Relaxed point defects in InAl6Cu7O14 (P63/m)

Each is one defect in a periodic cell, named by the atoms that it adds and removes. Nearby atoms may have rearranged, and its site needn't be the most stable one. Unless it was free, the lattice is the bulk crystal's, which may come from another functional.

One interstitial Al atom (Al37Cu42In6O84, charge +3), relaxed in r2SCAN:
169
Lattice="0 0 11.3358 11.5668 6.6781 0 0 13.3562 0" pbc="T T T"
Al 4.428 3.77 0.03
Al 1.62 4.721 0.023
Al 6.667 5.724 0.023
In 3.855 6.678 0.024
Al 1.046 7.637 0.03
Al 8.777 7.648 0
Al 6.087 8.632 0.03
Al 3.276 9.594 0.023
Al 8.274 10.455 0.015
Al 5.469 11.41 0.016
Al 10.517 12.392 0.015
In 7.71 13.359 0.031
Al 4.913 14.321 0.014
Al 9.941 15.298 0.014
Al 7.143 16.272 0.015
O 0.558 1.634 0.998
O 2.744 3.475 0.99
O 0.001 4.411 0.965
O 7.746 4.478 0.965
O 5.09 5.265 1.017
O 2.011 6.316 1.016
O 9.872 6.349 0.998
O 7.184 7.32 0.99
O 4.461 8.457 1.016
O 1.634 9.242 0.989
O 9.38 9.182 0.966
O 6.626 10.188 0.985
O 3.815 11.151 0.965
O 8.948 11.934 1.006
O 1.132 12.056 0.998
O 5.856 12.998 1.006
O 3.256 13.999 0.963
O 10.996 14.005 0.986
O 8.325 15.144 1.006
O 5.506 15.881 0.985
O 10.491 16.894 0.963
Al 11.565 6.68 1.344
Cu 9.346 9.228 2.839
Cu 5.879 13.001 2.85
Cu 3.313 14.009 2.837
Cu 8.316 15.121 2.849
Cu 10.468 16.838 2.836
Cu 0.646 1.879 2.873
Cu 2.773 3.509 2.855
Cu 7.695 4.443 2.852
Cu 5.08 5.277 2.86
Cu 2.026 6.321 2.859
Cu 9.613 6.303 2.873
Cu 7.141 7.33 2.855
Cu 4.458 8.44 2.859
Cu 1.649 9.201 2.855
Cu 6.618 10.184 2.853
Cu 3.871 11.123 2.852
Cu 11.565 11.15 2.853
Cu 1.301 11.857 2.873
Cu 8.936 11.953 2.85
Cu 11.003 13.999 2.853
Cu 5.509 15.89 2.853
O 0.609 1.78 4.701
O 2.773 3.515 4.716
O 0.003 4.456 4.735
O 7.706 4.456 4.735
O 5.088 5.269 4.699
O 2.016 6.317 4.699
O 9.72 6.319 4.699
O 7.137 7.326 4.717
O 4.46 8.453 4.698
O 1.654 9.199 4.716
O 9.356 9.208 4.702
O 6.625 10.187 4.716
O 3.854 11.126 4.734
O 1.234 11.94 4.7
O 8.946 11.945 4.69
O 5.869 12.994 4.689
O 3.293 14.008 4.7
O 10.998 14.002 4.716
O 8.316 15.134 4.688
O 5.507 15.884 4.716
O 10.481 16.858 4.7
Al 2.247 1.964 5.669
Al 4.432 3.777 5.681
Al 1.624 4.734 5.697
Al 6.655 5.721 5.697
In 3.855 6.68 5.693
In 11.565 6.679 5.679
Al 1.051 7.63 5.681
Al 8.743 7.645 5.67
Al 6.08 8.631 5.681
Al 3.285 9.583 5.696
Al 10.991 9.606 5.675
Al 0.573 10.43 5.668
Al 8.275 10.456 5.672
Al 5.482 11.404 5.683
Al 2.821 12.391 5.673
Al 10.516 12.406 5.684
In 7.71 13.358 5.675
Al 4.914 14.319 5.67
Al 9.94 15.298 5.67
Al 7.132 16.263 5.684
Al 9.319 18.076 5.674
O 3.862 2.229 6.634
O 10.32 8.109 6.648
O 7.705 8.911 6.635
O 1.861 13.721 6.647
O 11.563 15.576 6.634
O 10.951 18.242 6.647
O 1.08 3.166 6.662
O 6.062 4.157 6.661
O 3.248 4.903 6.687
O 0.567 6.029 6.661
O 8.284 6.033 6.662
O 5.696 7.043 6.687
O 2.619 8.092 6.687
O 4.936 9.852 6.661
O 2.199 10.838 6.66
O 9.911 10.841 6.655
O 7.102 11.587 6.679
O 4.43 12.71 6.653
O 9.547 13.718 6.678
O 6.48 14.769 6.678
O 8.79 16.523 6.653
Cu 2.238 13.784 8.449
Cu 10.82 17.882 8.45
Cu 3.934 2.299 8.515
Cu 1.094 3.178 8.524
Cu 6.061 4.155 8.525
Cu 3.251 4.923 8.529
Cu 0.564 6.032 8.526
Cu 8.267 6.038 8.524
Cu 5.678 7.037 8.529
Cu 2.632 8.078 8.529
Cu 10.071 8.406 8.451
Cu 0.02 8.801 8.514
Cu 7.606 8.94 8.515
Cu 4.939 9.854 8.525
Cu 2.202 10.817 8.522
Cu 9.906 10.922 8.513
Cu 7.096 11.616 8.519
Cu 4.501 12.671 8.511
Cu 9.527 13.704 8.519
Cu 6.505 14.76 8.519
Cu 8.724 16.477 8.511
In 11.562 6.682 9.364
O 10.325 8.102 10.326
O 1.849 13.72 10.323
O 10.956 18.252 10.324
O 3.859 2.228 10.396
O 1.067 3.119 10.396
O 6.073 4.166 10.389
O 3.241 4.895 10.373
O 0.568 6.015 10.391
O 8.331 6.046 10.397
O 5.707 7.041 10.373
O 2.616 8.102 10.374
O 7.707 8.91 10.396
O 4.923 9.857 10.39
O 9.914 10.832 10.372
O 2.164 10.872 10.396
O 7.096 11.589 10.36
O 4.419 12.712 10.37
O 9.548 13.711 10.359
O 6.485 14.774 10.359
O 11.563 15.58 10.395
O 8.797 16.53 10.37
Al 2.231 1.932 11.334
Al 10.984 9.571 11.328
Al 0.555 10.459 11.334
Al 2.793 12.414 11.326
Al 9.352 18.087 11.326

One interstitial Al atom (Al37Cu42In6O84, charge +1), loosely relaxed in r2SCAN:
169
Lattice="0 0 11.3358 11.5668 6.6781 0 0 13.3562 0" pbc="T T T"
Al 2.192 1.911 0.049
Al 4.418 3.762 0.038
Al 1.618 4.712 0.026
Al 6.676 5.723 0.026
In 3.858 6.677 0.039
Al 1.047 7.651 0.037
Al 6.1 8.623 0.038
Al 11.006 9.531 0.043
Al 3.273 9.599 0.026
Al 8.284 10.444 0.019
Al 0.56 10.503 0.049
Al 5.46 11.408 0.021
Al 2.75 12.417 0.042
Al 10.524 12.382 0.021
In 7.712 13.358 0.015
Al 4.902 14.317 0.019
Al 9.948 15.309 0.02
Al 7.15 16.281 0.021
Al 9.378 18.123 0.042
Al 8.814 7.62 0.051
Al 0.002 13.354 0.213
O 0.547 1.599 1.014
O 2.747 3.477 0.998
O 0.001 4.413 0.974
O 7.745 4.474 0.975
O 5.093 5.26 1.018
O 2.009 6.316 1.016
O 9.908 6.353 1.013
O 7.181 7.319 0.998
O 4.464 8.458 1.017
O 1.638 9.239 0.997
O 9.361 9.202 0.979
O 6.627 10.187 0.982
O 3.819 11.15 0.974
O 8.948 11.94 0.996
O 1.111 12.081 1.015
O 5.865 12.994 0.995
O 3.287 14.004 0.98
O 10.998 14.003 0.983
O 8.32 15.137 0.997
O 5.508 15.88 0.982
O 10.484 16.865 0.979
Cu 9.34 9.229 2.848
Cu 8.938 11.95 2.843
Cu 5.877 12.998 2.842
Cu 3.318 14.01 2.849
Cu 8.316 15.124 2.844
Cu 10.471 16.837 2.848
Cu 0.578 1.691 2.864
Cu 2.746 3.486 2.864
Cu 0.004 4.426 2.861
Cu 7.73 4.471 2.862
Cu 5.089 5.272 2.863
Cu 2.019 6.315 2.861
Cu 9.812 6.334 2.863
Cu 7.173 7.315 2.864
Cu 4.456 8.45 2.862
Cu 1.644 9.236 2.864
Cu 6.618 10.183 2.853
Cu 3.829 11.139 2.862
Cu 1.175 12.009 2.865
Cu 11.004 14 2.854
Cu 5.508 15.89 2.853
O 0.605 1.772 4.704
O 2.772 3.511 4.729
O -0.001 4.449 4.746
O 7.712 4.457 4.747
O 5.091 5.268 4.705
O 2.012 6.313 4.705
O 9.728 6.321 4.703
O 7.137 7.328 4.729
O 4.456 8.457 4.705
O 1.65 9.2 4.729
O 9.335 9.226 4.704
O 6.615 10.192 4.718
O 3.849 11.132 4.747
O 1.227 11.946 4.705
O 8.942 11.949 4.685
O 5.871 12.995 4.684
O 3.316 14.015 4.705
O 10.997 13.995 4.719
O 8.314 15.131 4.686
O 5.513 15.887 4.719
O 10.475 16.836 4.704
Al 2.243 1.95 5.68
Al 4.431 3.776 5.683
Al 1.619 4.723 5.704
Al 6.664 5.723 5.704
In 3.854 6.679 5.688
In 11.565 6.679 5.709
Al 1.05 7.63 5.683
Al 8.753 7.649 5.678
Al 6.078 8.631 5.682
Al 3.276 9.591 5.704
Al 10.984 9.593 5.684
Al 0.563 10.439 5.679
Al 8.272 10.457 5.675
Al 5.477 11.407 5.682
Al 2.811 12.403 5.684
Al 10.516 12.401 5.682
In 7.707 13.359 5.668
Al 4.915 14.321 5.676
Al 9.941 15.298 5.676
Al 7.135 16.266 5.683
Al 9.333 18.077 5.685
O 3.876 2.242 6.641
O 7.683 8.919 6.64
O 11.566 15.557 6.641
O 1.079 3.167 6.668
O 6.062 4.159 6.665
O 3.247 4.908 6.691
O 0.567 6.027 6.665
O 8.282 6.034 6.668
O 5.69 7.041 6.691
O 2.621 8.089 6.692
O 10.284 8.147 6.657
O 4.932 9.852 6.664
O 2.199 10.837 6.669
O 9.903 10.862 6.657
O 7.102 11.591 6.677
O 4.45 12.705 6.657
O 1.908 13.73 6.658
O 9.543 13.716 6.676
O 6.482 14.767 6.677
O 8.775 16.508 6.657
O 10.935 18.196 6.661
Cu 3.941 2.329 8.525
Cu 1.079 3.157 8.536
Cu 6.065 4.157 8.529
Cu 3.246 4.925 8.533
Cu 0.566 6.028 8.53
Cu 8.292 6.04 8.536
Cu 5.675 7.027 8.533
Cu 2.636 8.08 8.534
Cu 0.039 8.783 8.525
Cu 7.562 8.932 8.524
Cu 4.933 9.853 8.528
Cu 2.192 10.842 8.536
Cu 9.916 10.962 8.52
Cu 7.099 11.607 8.518
Cu 4.53 12.649 8.52
Cu 9.533 13.708 8.517
Cu 6.498 14.763 8.518
Cu 8.7 16.474 8.521
Cu 9.947 8.542 8.552
Cu 2.4 13.802 8.553
Cu 10.776 17.753 8.556
In 11.563 6.718 8.679
O 3.833 2.214 10.404
O 1.073 3.132 10.413
O 6.07 4.162 10.394
O 3.244 4.897 10.379
O 0.57 6.019 10.395
O 8.317 6.041 10.413
O 5.704 7.039 10.378
O 2.619 8.097 10.38
O 0 8.93 10.404
O 7.732 8.892 10.403
O 4.929 9.853 10.394
O 9.926 10.804 10.378
O 2.178 10.861 10.413
O 7.097 11.581 10.358
O 4.393 12.715 10.378
O 9.556 13.713 10.356
O 6.481 14.777 10.358
O 8.816 16.551 10.379
O 10.447 7.96 10.462
O 1.668 13.683 10.459
O 11.017 18.427 10.458

One interstitial Al atom (Al37Cu42In6O84, charge +2, atomic moments summing to 0.9 μB), loosely relaxed in r2SCAN:
169
Lattice="0 0 11.3358 11.5668 6.6781 0 0 13.3562 0" pbc="T T T"
Al 2.19 1.918 0.044
Al 4.415 3.763 0.041
Al 1.618 4.721 0.029
Al 6.669 5.724 0.028
In 3.851 6.68 0.047
Al 8.809 7.621 0.044
Al 1.049 7.652 0.041
Al 6.1 8.625 0.04
Al 11.007 9.537 0.037
Al 3.274 9.595 0.028
Al 8.286 10.443 0.025
Al 0.563 10.501 0.044
Al 5.463 11.408 0.026
Al 2.751 12.413 0.037
Al 10.523 12.387 0.026
In 7.709 13.358 0.037
Al 4.898 14.317 0.024
Al 9.946 15.315 0.024
Al 7.144 16.279 0.026
Al 9.37 18.125 0.037
Al 11.565 6.681 0.191
O 0.543 1.594 0.993
O 2.74 3.476 0.997
O 0.003 4.412 0.974
O 7.743 4.478 0.973
O 5.091 5.259 1.02
O 2.005 6.319 1.022
O 9.915 6.357 0.992
O 7.184 7.318 0.997
O 4.466 8.462 1.02
O 1.636 9.246 0.998
O 9.375 9.188 0.974
O 6.632 10.184 0.987
O 3.816 11.149 0.973
O 8.953 11.934 1.004
O 1.103 12.091 0.992
O 5.855 12.994 1.005
O 3.266 14.001 0.973
O 10.998 14.013 0.986
O 8.322 15.147 1.004
O 5.499 15.879 0.987
O 10.488 16.887 0.973
Cu 0.587 1.713 2.843
Cu 9.788 6.332 2.843
Cu 1.187 11.993 2.842
Cu 2.746 3.488 2.865
Cu 0.006 4.431 2.864
Cu 7.726 4.47 2.863
Cu 5.087 5.269 2.865
Cu 2.017 6.32 2.865
Cu 7.172 7.316 2.865
Cu 4.461 8.45 2.864
Cu 1.643 9.236 2.865
Cu 9.36 9.208 2.854
Cu 6.625 10.177 2.859
Cu 3.831 11.136 2.863
Cu 8.946 11.938 2.852
Cu 5.862 12.998 2.853
Cu 3.291 14.005 2.854
Cu 11.006 14.008 2.859
Cu 8.323 15.137 2.853
Cu 5.499 15.889 2.859
Cu 10.477 16.861 2.854
O 0.614 1.797 4.688
O 2.773 3.514 4.732
O 5.089 5.265 4.708
O 2.013 6.316 4.708
O 9.701 6.315 4.688
O 7.135 7.326 4.732
O 4.46 8.455 4.707
O 1.653 9.198 4.731
O 9.355 9.207 4.724
O 6.626 10.187 4.726
O 1.245 11.926 4.687
O 8.946 11.942 4.695
O 5.866 12.994 4.696
O 3.293 14.008 4.724
O 10.998 14.003 4.726
O 8.317 15.135 4.696
O 5.507 15.88 4.726
O 10.481 16.858 4.723
O 0.001 4.456 4.751
O 7.706 4.455 4.75
O 3.855 11.127 4.75
In 0.002 0.002 5.555
Al 2.242 1.96 5.681
Al 4.429 3.774 5.685
Al 1.622 4.73 5.702
Al 6.657 5.721 5.703
In 3.853 6.681 5.689
Al 1.053 7.633 5.685
Al 8.745 7.643 5.681
Al 6.081 8.629 5.685
Al 3.283 9.585 5.702
Al 10.992 9.601 5.687
Al 0.574 10.434 5.68
Al 8.276 10.455 5.681
Al 5.481 11.402 5.688
Al 2.816 12.392 5.686
Al 10.515 12.404 5.688
In 7.711 13.355 5.669
Al 4.912 14.318 5.681
Al 9.941 15.299 5.681
Al 7.132 16.265 5.687
Al 9.321 18.077 5.686
O 3.865 2.231 6.649
O 7.699 8.913 6.649
O 11.564 15.571 6.648
O 1.079 3.163 6.672
O 6.06 4.155 6.67
O 3.247 4.905 6.694
O 0.565 6.03 6.669
O 8.287 6.034 6.671
O 5.693 7.04 6.696
O 2.622 8.091 6.695
O 10.324 8.102 6.669
O 4.936 9.851 6.67
O 2.197 10.84 6.671
O 9.91 10.845 6.668
O 7.103 11.59 6.685
O 4.436 12.707 6.667
O 1.854 13.718 6.669
O 9.543 13.716 6.685
O 6.483 14.766 6.684
O 8.785 16.518 6.667
O 10.953 18.249 6.668
Cu 3.943 2.325 8.528
Cu 1.087 3.166 8.536
Cu 6.058 4.154 8.532
Cu 3.25 4.933 8.535
Cu 0.563 6.035 8.531
Cu 8.28 6.041 8.535
Cu 5.669 7.031 8.536
Cu 2.639 8.074 8.535
Cu 9.981 8.505 8.542
Cu 0.035 8.786 8.527
Cu 7.582 8.936 8.528
Cu 4.941 9.852 8.532
Cu 2.195 10.83 8.535
Cu 9.914 10.942 8.526
Cu 7.102 11.613 8.525
Cu 4.522 12.653 8.525
Cu 9.526 13.706 8.526
Cu 2.383 13.807 8.542
Cu 6.502 14.758 8.525
Cu 8.7 16.473 8.525
Cu 10.771 17.762 8.542
In 0.013 0.008 8.665
O 3.828 2.211 10.403
O 1.073 3.138 10.406
O 6.066 4.16 10.395
O 3.243 4.898 10.379
O 0.566 6.024 10.395
O 8.313 6.043 10.406
O 5.702 7.042 10.38
O 10.454 7.955 10.416
O 2.617 8.1 10.378
O 7.737 8.892 10.402
O 4.931 9.856 10.396
O 9.927 10.801 10.379
O 2.178 10.86 10.406
O 7.099 11.584 10.365
O 4.388 12.716 10.378
O 1.659 13.682 10.416
O 9.552 13.716 10.365
O 6.48 14.774 10.364
O 11.564 15.615 10.402
O 8.815 16.557 10.378
O 11.018 18.437 10.417

One interstitial In atom (Al36Cu42In7O84, charge +3), loosely relaxed in r2SCAN:
169
Lattice="0 0 11.3358 11.5668 6.6781 0 0 13.3562 0" pbc="T T T"
Al 4.441 3.774 0.011
Al 1.622 4.731 0.005
Al 6.657 5.721 0.005
In 3.855 6.679 0.005
Al 1.045 7.624 0.01
Al 6.078 8.64 0.01
Al 3.283 9.587 0.004
Al 8.272 10.461 0.005
Al 5.482 11.411 0
In 7.71 13.358 0.001
Al 4.92 14.319 0.005
Al 9.938 15.293 0.005
Al 7.139 16.26 -0.001
O 0.575 1.682 0.929
O 9.823 6.341 0.931
O 1.164 12.019 0.929
O 2.764 3.499 0.989
O -0.001 4.439 0.965
O 7.723 4.462 0.965
O 5.088 5.268 1.012
O 2.015 6.316 1.011
O 7.154 7.326 0.989
O 4.459 8.454 1.012
O 1.644 9.216 0.988
O 9.37 9.194 0.965
O 6.624 10.191 0.984
O 3.84 11.138 0.966
O 8.942 11.943 1.004
O 5.869 12.998 1.003
O 3.274 14.002 0.966
O 10.996 14.002 0.984
O 8.32 15.132 1.005
O 5.51 15.881 0.985
O 10.486 16.878 0.965
In 11.564 6.682 2.339
Cu 0.776 2.242 2.831
Cu 2.863 3.572 2.844
Cu 9.238 6.236 2.831
Cu 7.042 7.379 2.844
Cu 1.657 9.095 2.843
Cu 9.351 9.233 2.822
Cu 6.615 10.19 2.847
Cu 3.976 11.101 2.842
Cu 11.53 11.255 2.842
Cu 1.543 11.567 2.828
Cu 8.913 11.979 2.842
Cu 5.914 13.006 2.842
Cu 3.318 14.005 2.823
Cu 10.999 13.995 2.846
Cu 8.305 15.087 2.842
Cu 5.516 15.888 2.847
Cu 10.463 16.838 2.822
Cu 7.621 17.716 2.842
Cu 5.057 5.286 2.851
Cu 2.043 6.331 2.851
Cu 4.46 8.42 2.851
O 0.615 1.795 4.653
O 2.783 3.523 4.697
O 7.695 4.447 4.715
O 0 4.469 4.714
O 5.081 5.271 4.688
O 2.022 6.32 4.688
O 9.703 6.317 4.653
O 7.123 7.331 4.696
O 4.46 8.447 4.688
O 1.656 9.186 4.695
O 9.357 9.208 4.676
O 6.624 10.188 4.704
O 3.867 11.123 4.714
O 1.245 11.926 4.652
O 8.94 11.95 4.679
O 5.875 12.996 4.678
O 3.293 14.007 4.676
O 10.999 14.003 4.704
O 8.314 15.127 4.678
O 5.507 15.883 4.704
O 10.479 16.858 4.675
Al 2.248 1.961 5.655
Al 4.435 3.774 5.682
Al 1.623 4.737 5.685
Al 6.652 5.719 5.685
In 3.855 6.679 5.707
In 11.565 6.679 5.685
Al 1.048 7.629 5.681
Al 8.744 7.648 5.656
Al 6.081 8.636 5.682
Al 3.287 9.583 5.685
Al 10.989 9.606 5.661
Al 0.57 10.43 5.654
Al 8.278 10.455 5.663
Al 5.484 11.407 5.683
Al 2.822 12.394 5.66
Al 10.512 12.405 5.683
In 7.71 13.358 5.689
Al 4.912 14.317 5.663
Al 9.94 15.301 5.663
Al 7.134 16.26 5.684
Al 9.319 18.072 5.66
O 1.079 3.165 6.627
O 6.062 4.158 6.649
O 0.568 6.028 6.647
O 8.286 6.033 6.627
O 10.331 8.097 6.616
O 7.713 8.909 6.612
O 4.933 9.851 6.648
O 2.197 10.841 6.626
O 9.914 10.834 6.631
O 4.422 12.71 6.631
O 1.844 13.718 6.615
O 3.855 15.579 6.613
O 11.562 15.585 6.612
O 8.794 16.528 6.631
O 10.955 18.257 6.614
O 3.245 4.897 6.679
O 5.703 7.043 6.677
O 2.616 8.098 6.676
O 7.102 11.58 6.668
O 9.553 13.721 6.668
O 6.474 14.772 6.668
Cu 10.266 8.17 8.441
Cu 1.944 13.736 8.44
Cu 10.921 18.162 8.439
Cu 3.884 2.247 8.502
Cu 1.094 3.198 8.498
Cu 6.069 4.153 8.517
Cu 3.244 4.909 8.522
Cu 0.56 6.027 8.516
Cu 8.252 6.027 8.498
Cu 5.692 7.04 8.521
Cu 2.624 8.088 8.521
Cu 0 8.871 8.501
Cu 7.678 8.922 8.502
Cu 4.935 9.859 8.517
Cu 2.213 10.814 8.497
Cu 9.913 10.855 8.499
Cu 7.105 11.596 8.509
Cu 4.441 12.701 8.499
Cu 9.54 13.716 8.509
Cu 6.487 14.765 8.509
Cu 8.775 16.515 8.499
O 10.262 8.173 10.282
O 1.945 13.739 10.282
O 10.924 18.161 10.281
O 3.872 2.237 10.397
O 1.077 3.151 10.378
O 6.069 4.164 10.384
O 3.245 4.897 10.365
O 0.569 6.019 10.385
O 8.298 6.037 10.38
O 5.702 7.043 10.365
O 2.616 8.097 10.366
O -0.001 8.886 10.396
O 7.693 8.916 10.397
O 4.926 9.855 10.384
O 2.189 10.848 10.378
O 9.909 10.849 10.371
O 7.099 11.584 10.351
O 4.438 12.707 10.371
O 9.551 13.715 10.351
O 6.48 14.773 10.351
O 8.784 16.516 10.372
In -0.001 0.001 10.675
Al 2.26 1.959 11.328
Al 8.739 7.659 11.328
Al 10.977 9.611 11.319
Al 0.563 10.421 11.327
Al 2.831 12.401 11.32
Al 10.509 12.402 11.335
Al 9.322 18.062 11.32

One interstitial In atom (Al36Cu42In7O84, charge +1), loosely relaxed in r2SCAN:
169
Lattice="0 0 11.3358 11.5668 6.6781 0 0 13.3562 0" pbc="T T T"
Al 4.434 3.771 0.006
Al 1.624 4.738 -0.001
Al 6.652 5.718 -0.001
In 3.852 6.679 0.011
Al 1.047 7.632 0.007
Al 6.083 8.636 0.006
Al 8.281 10.452 0.005
Al 4.909 14.315 0.005
Al 9.941 15.304 0.005
O 0.596 1.743 0.903
O 9.759 6.326 0.901
O 1.208 11.971 0.902
O 2.775 3.51 0.979
O 7.707 4.45 0.956
O 5.088 5.265 1.007
O 2.013 6.319 1.008
O 7.138 7.329 0.979
O 4.462 8.455 1.006
O 1.65 9.2 0.979
O 9.368 9.197 0.957
O 6.629 10.19 0.979
O 3.858 11.131 0.955
O 11.565 11.135 0.955
O 8.94 11.945 0.999
O 5.872 12.998 1
O 3.279 14.003 0.956
O 10.995 14.006 0.979
O 8.318 15.129 1
O 5.506 15.878 0.979
O 10.484 16.874 0.957
In 11.539 6.695 2.545
Cu 0.816 2.319 2.802
Cu 2.891 3.583 2.842
Cu 5.072 5.278 2.848
Cu 9.139 6.215 2.803
Cu 2.031 6.328 2.848
Cu 7.016 7.394 2.842
Cu 4.46 8.433 2.847
Cu 1.655 9.079 2.842
Cu 9.357 9.215 2.822
Cu 6.625 10.185 2.844
Cu 3.996 11.1 2.84
Cu 11.518 11.276 2.84
Cu 1.591 11.524 2.798
Cu 8.918 11.968 2.84
Cu 5.901 13.007 2.84
Cu 3.3 14.001 2.82
Cu 11 14.005 2.844
Cu 8.312 15.096 2.841
Cu 5.504 15.883 2.844
Cu 10.472 16.855 2.821
Cu 7.607 17.687 2.84
O 0.636 1.857 4.675
O 2.793 3.533 4.702
O 7.683 4.435 4.722
O 5.083 5.268 4.686
O 2.019 6.321 4.686
O 9.641 6.303 4.676
O 7.109 7.333 4.702
O 4.462 8.449 4.686
O 1.66 9.173 4.702
O 9.357 9.209 4.684
O 6.63 10.185 4.705
O 3.883 11.116 4.722
O 11.565 11.164 4.721
O 1.288 11.88 4.673
O 8.941 11.951 4.679
O 5.877 12.995 4.679
O 3.293 14.006 4.683
O 10.998 14.009 4.706
O 8.313 15.125 4.681
O 5.503 15.878 4.705
O 10.48 16.859 4.683
In 0.002 0.001 5.58
Al 2.237 1.961 5.663
Al 4.43 3.771 5.681
Al 1.625 4.741 5.685
Al 6.648 5.717 5.685
In 3.853 6.68 5.689
Al 1.05 7.635 5.681
Al 8.748 7.637 5.663
Al 6.085 8.631 5.681
Al 3.29 9.58 5.685
Al 10.999 9.603 5.668
Al 0.579 10.44 5.662
Al 8.286 10.449 5.661
Al 5.487 11.404 5.683
Al 2.814 12.387 5.667
Al 10.514 12.407 5.683
In 7.71 13.354 5.687
Al 4.902 14.313 5.66
Al 9.943 15.311 5.661
Al 7.13 16.26 5.684
Al 9.318 18.083 5.668
O 3.851 2.223 6.614
O 1.089 3.197 6.643
O 6.051 4.152 6.648
O 0.567 6.041 6.647
O 8.254 6.024 6.643
O 10.345 8.082 6.613
O 7.715 8.905 6.614
O 4.945 9.845 6.647
O 2.222 10.817 6.642
O 9.915 10.836 6.634
O 4.424 12.708 6.632
O 1.825 13.713 6.614
O 11.564 15.589 6.614
O 8.791 16.527 6.633
O 10.962 18.277 6.614
O 3.25 4.907 6.675
O 5.691 7.042 6.675
O 2.622 8.089 6.676
O 7.106 11.578 6.666
O 9.553 13.724 6.665
O 6.472 14.769 6.664
Cu 10.305 8.132 8.441
Cu 1.889 13.723 8.44
Cu 10.937 18.218 8.442
Cu 3.868 2.24 8.502
Cu 1.099 3.22 8.5
Cu 6.056 4.145 8.514
Cu 3.256 4.922 8.517
Cu 0.56 6.04 8.514
Cu 8.229 6.022 8.5
Cu 5.677 7.04 8.517
Cu 2.63 8.077 8.517
Cu 0.003 8.889 8.502
Cu 7.694 8.91 8.502
Cu 4.948 9.853 8.514
Cu 2.234 10.795 8.499
Cu 9.916 10.843 8.5
Cu 7.107 11.588 8.508
Cu 4.431 12.704 8.499
Cu 9.545 13.721 8.507
Cu 6.479 14.764 8.507
Cu 8.785 16.524 8.5
O 10.285 8.15 10.278
O 1.916 13.732 10.277
O 6.476 14.769 10.35
O 10.933 18.189 10.28
O 3.868 2.236 10.392
O 1.089 3.192 10.363
O 6.058 4.156 10.381
O 3.252 4.906 10.36
O 0.568 6.033 10.381
O 8.258 6.027 10.363
O 5.691 7.043 10.361
O 2.622 8.088 10.36
O 0 8.889 10.392
O 7.695 8.912 10.392
O 4.938 9.848 10.381
O 2.217 10.82 10.362
O 9.911 10.852 10.369
O 7.105 11.583 10.351
O 4.44 12.704 10.368
O 9.55 13.72 10.35
O 8.78 16.515 10.369
In 0.002 0.004 10.926
Al 2.246 1.957 11.319
Al 8.748 7.648 11.319
Al 3.287 9.583 11.334
Al 10.988 9.603 11.312
Al 0.571 10.432 11.32
Al 5.484 11.409 11.332
Al 2.82 12.396 11.313
Al 10.511 12.404 11.332
In 7.709 13.358 11.333
Al 7.136 16.258 11.332
Al 9.322 18.073 11.313
